Relaxed structures from a DFT study of the reaction BH3(g) → BH2* + H* (dissociative adsorption) at the two atoms of one dimer (bare Si and bare Si) on clean Si(001)-2×1, with one Ge atom in the nearest like top site that isn't bonded to the site

They can include metastable forms and reference structures, such as a clean host or a free molecule. Learned potentials proposed many of the starting structures, and made any amorphous part.

A slab (BGeH35Si111), relaxed in r2SCAN+rVV10 with the first 64 atoms held:
148
Lattice="15.3748 0 0 0 15.3748 0 0 0 25" pbc="T T F"
H 1.922 0.789 6
H 5.766 0.789 6
H 9.609 0.789 6
H 13.453 0.789 6
H 1.922 3.055 6
H 5.766 3.055 6
H 9.609 3.055 6
H 13.453 3.055 6
H 1.922 4.633 6
H 5.766 4.633 6
H 9.609 4.633 6
H 13.453 4.633 6
H 1.922 6.899 6
H 5.766 6.899 6
H 9.609 6.899 6
H 13.453 6.899 6
H 1.922 8.476 6
H 5.766 8.476 6
H 9.609 8.476 6
H 13.453 8.476 6
H 1.922 10.742 6
H 5.766 10.742 6
H 9.609 10.742 6
H 13.453 10.742 6
H 1.922 12.32 6
H 5.766 12.32 6
H 9.609 12.32 6
H 13.453 12.32 6
H 1.922 14.586 6
H 5.766 14.586 6
H 9.609 14.586 6
H 13.453 14.586 6
Si 1.922 1.922 6.968
Si 5.766 1.922 6.968
Si 9.609 1.922 6.968
Si 13.453 1.922 6.968
Si 1.922 5.766 6.968
Si 5.766 5.766 6.968
Si 9.609 5.766 6.968
Si 13.453 5.766 6.968
Si 1.922 9.609 6.968
Si 5.766 9.609 6.968
Si 9.609 9.609 6.968
Si 13.453 9.609 6.968
Si 1.922 13.453 6.968
Si 5.766 13.453 6.968
Si 9.609 13.453 6.968
Si 13.453 13.453 6.968
Si 0 1.922 8.327
Si 3.844 1.922 8.327
Si 7.687 1.922 8.327
Si 11.531 1.922 8.327
Si 0 5.766 8.327
Si 3.844 5.766 8.327
Si 7.687 5.766 8.327
Si 11.531 5.766 8.327
Si 0 9.609 8.327
Si 3.844 9.609 8.327
Si 7.687 9.609 8.327
Si 11.531 9.609 8.327
Si 0 13.453 8.327
Si 3.844 13.453 8.327
Si 7.687 13.453 8.327
Si 11.531 13.453 8.327
Si 3.907 -0.001 9.679
Si 7.675 0.002 9.69
Si 11.59 0.001 9.688
Si 15.356 -0.001 9.687
Si 3.862 3.844 9.684
Si 7.623 3.842 9.68
Si 11.553 3.84 9.679
Si 15.315 3.842 9.678
Si 3.909 7.688 9.684
Si 7.67 7.686 9.689
Si 11.582 7.686 9.689
Si 15.356 7.688 9.687
Si 3.861 11.531 9.684
Si 7.623 11.532 9.68
Si 11.552 11.535 9.679
Si 15.313 11.532 9.68
Si 1.953 -0.001 10.939
Si 1.892 3.844 10.938
Si 9.586 3.838 10.927
Si 1.953 7.688 10.941
Si 1.891 11.53 10.939
Si 9.584 11.539 10.928
Si 9.641 0.009 10.962
Si 9.63 7.68 10.963
Si 13.478 -0.001 11.145
Si 5.737 3.846 11.141
Si 13.43 3.837 11.133
Si 5.793 7.688 11.148
Si 13.473 7.689 11.14
Si 5.737 11.528 11.14
Si 13.427 11.538 11.136
Si 5.791 15.373 11.137
Si 1.921 1.922 12.264
Si 9.597 1.941 12.285
Si 9.577 5.735 12.264
Si 1.922 5.765 12.266
Si 1.922 9.61 12.269
Si 9.583 9.629 12.253
Si 9.6 13.45 12.274
Si 1.92 13.452 12.265
Si 5.761 1.919 12.54
Si 13.464 5.758 12.536
Si 13.46 9.618 12.542
Si 5.761 13.451 12.545
Si 13.455 1.922 12.551
Si 5.772 5.763 12.556
Si 5.772 9.614 12.556
Si 13.45 13.452 12.558
Si 3.737 1.816 13.798
Si 11.429 1.823 13.813
Si 0.109 2.027 13.803
Si 7.771 2.027 13.811
Si 7.802 5.641 13.805
Si 0.109 5.655 13.802
Si 11.426 5.776 13.766
Si 3.739 5.873 13.801
Si 3.739 9.503 13.803
Si 11.416 9.59 13.768
Si 0.107 9.719 13.805
Si 7.812 9.73 13.793
Si 0.108 13.345 13.805
Si 7.78 13.338 13.808
Si 3.736 13.559 13.8
Si 11.417 13.566 13.813
Si 1.001 -0.001 14.535
Si 8.653 -0.001 14.521
Si 2.852 3.845 14.535
Si 0.99 7.687 14.536
Si 2.852 11.531 14.538
Si 10.508 3.806 14.591
Si 10.485 11.572 14.565
Si 8.47 7.684 14.738
Si 10.82 7.681 14.991
Si 10.875 0.008 15.249
Si 3.224 0.001 15.259
Si 0.629 3.841 15.263
Si 3.213 7.687 15.261
Si 0.628 11.532 15.267
Si 8.268 11.534 15.286
Ge 8.219 3.833 15.431
H 8.305 7.686 16.34
B 9.682 7.675 16.673
H 9.688 6.629 17.255
H 9.695 8.711 17.272

A slab (BGeH35Si111), relaxed in r2SCAN+rVV10 with the first 64 atoms held:
148
Lattice="15.3748 0 0 0 15.3748 0 0 0 25" pbc="T T F"
H 1.922 0.789 6
H 5.766 0.789 6
H 9.609 0.789 6
H 13.453 0.789 6
H 1.922 3.055 6
H 5.766 3.055 6
H 9.609 3.055 6
H 13.453 3.055 6
H 1.922 4.633 6
H 5.766 4.633 6
H 9.609 4.633 6
H 13.453 4.633 6
H 1.922 6.899 6
H 5.766 6.899 6
H 9.609 6.899 6
H 13.453 6.899 6
H 1.922 8.476 6
H 5.766 8.476 6
H 9.609 8.476 6
H 13.453 8.476 6
H 1.922 10.742 6
H 5.766 10.742 6
H 9.609 10.742 6
H 13.453 10.742 6
H 1.922 12.32 6
H 5.766 12.32 6
H 9.609 12.32 6
H 13.453 12.32 6
H 1.922 14.586 6
H 5.766 14.586 6
H 9.609 14.586 6
H 13.453 14.586 6
Si 1.922 1.922 6.968
Si 5.766 1.922 6.968
Si 9.609 1.922 6.968
Si 13.453 1.922 6.968
Si 1.922 5.766 6.968
Si 5.766 5.766 6.968
Si 9.609 5.766 6.968
Si 13.453 5.766 6.968
Si 1.922 9.609 6.968
Si 5.766 9.609 6.968
Si 9.609 9.609 6.968
Si 13.453 9.609 6.968
Si 1.922 13.453 6.968
Si 5.766 13.453 6.968
Si 9.609 13.453 6.968
Si 13.453 13.453 6.968
Si 0 1.922 8.327
Si 3.844 1.922 8.327
Si 7.687 1.922 8.327
Si 11.531 1.922 8.327
Si 0 5.766 8.327
Si 3.844 5.766 8.327
Si 7.687 5.766 8.327
Si 11.531 5.766 8.327
Si 0 9.609 8.327
Si 3.844 9.609 8.327
Si 7.687 9.609 8.327
Si 11.531 9.609 8.327
Si 0 13.453 8.327
Si 3.844 13.453 8.327
Si 7.687 13.453 8.327
Si 11.531 13.453 8.327
Si 3.907 -0.001 9.68
Si 7.675 0.002 9.692
Si 11.591 0.001 9.686
Si 15.357 -0.001 9.687
Si 3.867 3.843 9.686
Si 7.625 3.842 9.682
Si 11.551 3.84 9.678
Si 15.318 3.842 9.676
Si 3.909 7.688 9.684
Si 7.664 7.686 9.688
Si 11.575 7.686 9.689
Si 15.357 7.688 9.687
Si 3.865 11.531 9.686
Si 7.625 11.533 9.682
Si 11.55 11.535 9.679
Si 15.316 11.533 9.678
Si 1.953 -0.001 10.941
Si 1.895 3.843 10.937
Si 9.587 3.838 10.931
Si 1.953 7.688 10.941
Si 1.893 11.532 10.939
Si 9.585 11.539 10.933
Si 9.644 0.011 10.96
Si 9.623 7.681 10.963
Si 5.79 -0.001 11.14
Si 13.478 -0.001 11.144
Si 5.741 3.845 11.147
Si 13.432 3.835 11.125
Si 13.47 7.689 11.135
Si 5.74 11.528 11.146
Si 13.428 11.54 11.129
Si 5.79 7.687 11.151
Si 1.918 1.923 12.265
Si 9.599 1.939 12.288
Si 9.554 5.738 12.264
Si 1.922 5.763 12.264
Si 1.923 9.611 12.267
Si 9.561 9.627 12.257
Si 1.918 13.452 12.267
Si 9.603 13.454 12.274
Si 5.761 1.916 12.548
Si 13.455 1.924 12.547
Si 13.474 5.756 12.524
Si 13.47 9.62 12.531
Si 5.78 5.761 12.563
Si 5.778 9.613 12.562
Si 5.76 13.454 12.55
Si 13.449 13.45 12.555
Si 11.432 5.731 13.744
Si 11.423 9.631 13.749
Si 3.731 1.814 13.8
Si 11.435 1.817 13.815
Si 0.104 2.031 13.801
Si 7.776 2.02 13.818
Si 0.11 5.651 13.801
Si 7.804 5.686 13.824
Si 3.739 5.872 13.797
Si 3.741 9.504 13.801
Si 0.109 9.722 13.804
Si 7.812 9.683 13.815
Si 0.103 13.342 13.804
Si 7.784 13.348 13.809
Si 3.731 13.56 13.805
Si 11.421 13.57 13.814
Si 0.98 -0.001 14.536
Si 8.679 0 14.523
Si 2.849 3.846 14.535
Si 0.986 7.686 14.532
Si 2.849 11.529 14.539
Si 10.481 3.785 14.587
Si 10.46 11.589 14.563
Si 10.602 7.678 14.739
Si 8.275 7.684 14.977
Si 3.202 0.002 15.258
Si 10.902 0.006 15.263
Si 0.624 3.841 15.267
Si 3.208 7.687 15.252
Si 0.624 11.532 15.27
Si 8.251 11.528 15.266
Ge 8.207 3.843 15.421
H 10.832 7.676 16.326
B 9.439 7.678 16.661
H 9.457 6.637 17.253
H 9.462 8.716 17.256
